Relaxed crystal structures

CaCO2(SO4) (C2), relaxed in r2SCAN:
{"group": "C2", "cell": {"a": 6.959, "b": 6.02, "c": 7.033, "beta": 113.91}, "sites": [["Ca", "2a", 0, 0, 0], ["S", "2a", 0, 0.5143, 0], ["C", "2b", 0, 0.0938, 0.5], ["O", "4c", 0.1716, 0.3637, 0.0027], ["O", "4c", 0.0758, 0.6562, 0.1866], ["O", "4c", 0.0732, 0.0943, 0.3785]]}

CaMg(CO3)2 (P21/c), relaxed in r2SCAN:
{"group": "P2_1/c", "cell": {"a": 4.479, "b": 6.148, "c": 9.078, "beta": 119.07}, "sites": [["Ca", "2a", 0, 0, 0], ["Mg", "2d", 0.5, 0, 0.5], ["C", "4e", 0.2584, 0.1329, 0.7456], ["O", "4e", 0.0332, 0.6659, 0.8849], ["O", "4e", 0.3089, 0.1888, 0.8932], ["O", "4e", 0.4967, 0.5507, 0.7705]]}
